Relaxed structures from a DFT study of Te on Ru's site in Ru (P63/mmc)

They can include metastable forms and reference structures, such as a clean host or a free molecule. Learned potentials proposed many of the starting structures, and made any amorphous part.

A periodic cell (Ru215Te), relaxed in r2SCAN:
216
Lattice="12.1703 -7.0265 0 0 -14.0531 0 0 0 -17.0541" pbc="T T T"
Ru 8.11 -17.174 -15.988
Ru 10.774 -17.127 -15.988
Ru 4.055 -14.833 -15.988
Ru 6.761 -14.834 -15.988
Ru 9.471 -14.838 -15.988
Te 0 -12.492 -15.988
Ru 2.769 -12.478 -15.988
Ru 5.402 -12.494 -15.988
Ru 8.114 -12.492 -15.988
Ru 10.818 -12.492 -15.988
Ru 1.396 -10.1 -15.988
Ru 4.06 -10.148 -15.988
Ru 6.762 -10.149 -15.988
Ru 9.467 -10.142 -15.988
Ru 10.797 -7.87 -15.988
Ru 0 -7.81 -15.988
Ru 2.699 -7.812 -15.988
Ru 5.409 -7.807 -15.988
Ru 8.116 -7.806 -15.988
Ru 1.352 -5.465 -15.988
Ru 4.057 -5.465 -15.988
Ru 6.768 -5.468 -15.988
Ru 9.401 -5.452 -15.988
Ru 0 -3.126 -15.988
Ru 2.703 -3.116 -15.988
Ru 5.409 -3.123 -15.988
Ru 1.373 -0.844 -15.988
Ru 5.408 -15.614 -13.856
Ru 8.112 -15.613 -13.853
Ru 6.767 -13.272 -13.857
Ru 9.463 -13.268 -13.857
Ru 5.411 -10.929 -13.853
Ru 8.111 -10.935 -13.857
Ru 10.818 -10.932 -13.853
Ru 4.059 -8.587 -13.853
Ru 6.763 -8.587 -13.856
Ru 0 -6.247 -13.856
Ru 2.707 -6.241 -13.857
Ru 5.404 -6.246 -13.857
Ru 1.352 -3.906 -13.853
Ru 4.059 -3.908 -13.857
Ru 6.759 -3.903 -13.853
Ru 9.462 -17.955 -13.846
Ru 10.813 -15.608 -13.845
Ru 1.383 -13.29 -13.797
Ru 4.065 -13.271 -13.845
Ru 0 -10.895 -13.797
Ru 2.708 -10.928 -13.846
Ru 1.357 -8.581 -13.845
Ru 9.463 -8.596 -13.845
Ru 10.788 -6.263 -13.797
Ru 8.105 -6.245 -13.845
Ru 0 -1.565 -13.846
Ru 2.708 -1.569 -13.845
Ru 8.114 -17.176 -11.723
Ru 10.809 -17.169 -11.707
Ru 4.058 -14.835 -11.721
Ru 6.76 -14.834 -11.724
Ru 9.464 -14.83 -11.721
Ru 0 -12.492 -11.723
Ru 2.715 -12.487 -11.707
Ru 5.414 -12.492 -11.721
Ru 8.114 -12.492 -11.725
Ru 10.819 -12.493 -11.724
Ru 9.463 -10.153 -11.721
Ru 1.362 -10.142 -11.707
Ru 4.057 -10.15 -11.723
Ru 6.762 -10.148 -11.724
Ru 0 -7.805 -11.721
Ru 2.707 -7.803 -11.721
Ru 5.411 -7.808 -11.724
Ru 8.112 -7.808 -11.721
Ru 10.817 -7.819 -11.707
Ru 1.351 -5.466 -11.724
Ru 4.057 -5.465 -11.725
Ru 6.756 -5.465 -11.721
Ru 9.455 -5.46 -11.707
Ru 0 -3.123 -11.723
Ru 2.707 -3.127 -11.721
Ru 5.409 -3.121 -11.724
Ru 1.354 -0.792 -11.707
Ru 9.465 -17.956 -9.593
Ru 5.41 -15.615 -9.591
Ru 8.113 -15.614 -9.592
Ru 10.816 -15.611 -9.587
Ru 1.354 -13.273 -9.59
Ru 4.061 -13.272 -9.587
Ru 6.763 -13.274 -9.592
Ru 9.466 -13.271 -9.592
Ru 0 -10.929 -9.59
Ru 2.705 -10.93 -9.593
Ru 5.41 -10.93 -9.592
Ru 8.112 -10.931 -9.592
Ru 10.818 -10.931 -9.592
Ru 1.355 -8.584 -9.587
Ru 4.058 -8.588 -9.592
Ru 6.761 -8.588 -9.591
Ru 9.464 -8.592 -9.587
Ru 0 -6.245 -9.591
Ru 2.704 -6.244 -9.592
Ru 5.408 -6.247 -9.592
Ru 8.109 -6.246 -9.587
Ru 10.817 -6.247 -9.59
Ru 1.352 -3.905 -9.592
Ru 4.059 -3.904 -9.592
Ru 6.761 -3.903 -9.592
Ru 0 -1.562 -9.593
Ru 2.706 -1.565 -9.587
Ru 8.114 -17.176 -7.461
Ru 10.817 -17.175 -7.461
Ru 4.059 -14.835 -7.461
Ru 6.761 -14.835 -7.461
Ru 9.465 -14.833 -7.461
Ru 0 -12.492 -7.461
Ru 2.706 -12.491 -7.461
Ru 5.41 -12.492 -7.461
Ru 8.114 -12.492 -7.461
Ru 10.819 -12.491 -7.461
Ru 9.465 -10.15 -7.461
Ru 1.354 -10.149 -7.461
Ru 4.056 -10.15 -7.461
Ru 6.761 -10.149 -7.461
Ru 0 -7.805 -7.461
Ru 2.705 -7.806 -7.461
Ru 5.409 -7.808 -7.461
Ru 8.112 -7.808 -7.461
Ru 10.818 -7.809 -7.461
Ru 1.351 -5.465 -7.461
Ru 4.057 -5.465 -7.461
Ru 6.76 -5.465 -7.461
Ru 9.464 -5.464 -7.461
Ru 0 -3.122 -7.461
Ru 2.705 -3.124 -7.461
Ru 5.41 -3.122 -7.461
Ru 1.352 -0.782 -7.461
Ru 9.465 -17.956 -5.329
Ru 5.41 -15.615 -5.331
Ru 8.113 -15.614 -5.33
Ru 10.816 -15.611 -5.335
Ru 1.354 -13.273 -5.333
Ru 4.061 -13.272 -5.335
Ru 6.763 -13.274 -5.331
Ru 9.466 -13.271 -5.331
Ru 0 -10.929 -5.333
Ru 2.705 -10.93 -5.329
Ru 5.41 -10.93 -5.33
Ru 8.112 -10.931 -5.331
Ru 10.818 -10.931 -5.33
Ru 1.355 -8.584 -5.335
Ru 4.058 -8.588 -5.33
Ru 6.761 -8.588 -5.331
Ru 9.464 -8.592 -5.335
Ru 0 -6.245 -5.331
Ru 2.704 -6.244 -5.331
Ru 5.408 -6.247 -5.331
Ru 8.109 -6.246 -5.335
Ru 10.817 -6.247 -5.333
Ru 1.352 -3.905 -5.33
Ru 4.059 -3.904 -5.331
Ru 6.761 -3.903 -5.33
Ru 0 -1.562 -5.329
Ru 2.706 -1.565 -5.335
Ru 8.114 -17.176 -3.199
Ru 10.809 -17.169 -3.215
Ru 4.058 -14.835 -3.201
Ru 6.76 -14.834 -3.198
Ru 9.464 -14.83 -3.202
Ru 0 -12.492 -3.199
Ru 2.715 -12.487 -3.215
Ru 5.414 -12.492 -3.202
Ru 8.114 -12.492 -3.197
Ru 10.819 -12.493 -3.198
Ru 9.463 -10.153 -3.202
Ru 1.362 -10.142 -3.215
Ru 4.057 -10.15 -3.199
Ru 6.762 -10.148 -3.198
Ru 0 -7.805 -3.201
Ru 2.707 -7.803 -3.202
Ru 5.411 -7.808 -3.198
Ru 8.112 -7.808 -3.201
Ru 10.817 -7.819 -3.215
Ru 1.351 -5.466 -3.198
Ru 4.057 -5.465 -3.197
Ru 6.756 -5.465 -3.202
Ru 9.455 -5.46 -3.215
Ru 0 -3.123 -3.199
Ru 2.707 -3.127 -3.202
Ru 5.409 -3.121 -3.198
Ru 1.354 -0.792 -3.215
Ru 9.462 -17.955 -1.077
Ru 5.408 -15.614 -1.066
Ru 8.112 -15.613 -1.069
Ru 10.813 -15.608 -1.077
Ru 1.383 -13.29 -1.125
Ru 4.065 -13.271 -1.077
Ru 6.767 -13.272 -1.066
Ru 9.463 -13.268 -1.066
Ru 0 -10.895 -1.125
Ru 2.708 -10.928 -1.077
Ru 5.411 -10.929 -1.069
Ru 8.111 -10.935 -1.066
Ru 10.818 -10.932 -1.069
Ru 1.357 -8.581 -1.077
Ru 4.059 -8.587 -1.069
Ru 6.763 -8.587 -1.066
Ru 9.463 -8.596 -1.077
Ru 10.788 -6.263 -1.125
Ru 0 -6.247 -1.066
Ru 2.707 -6.241 -1.066
Ru 5.404 -6.246 -1.066
Ru 8.105 -6.245 -1.077
Ru 1.352 -3.906 -1.069
Ru 4.059 -3.908 -1.066
Ru 6.759 -3.903 -1.069
Ru 0 -1.565 -1.077
Ru 2.708 -1.569 -1.077
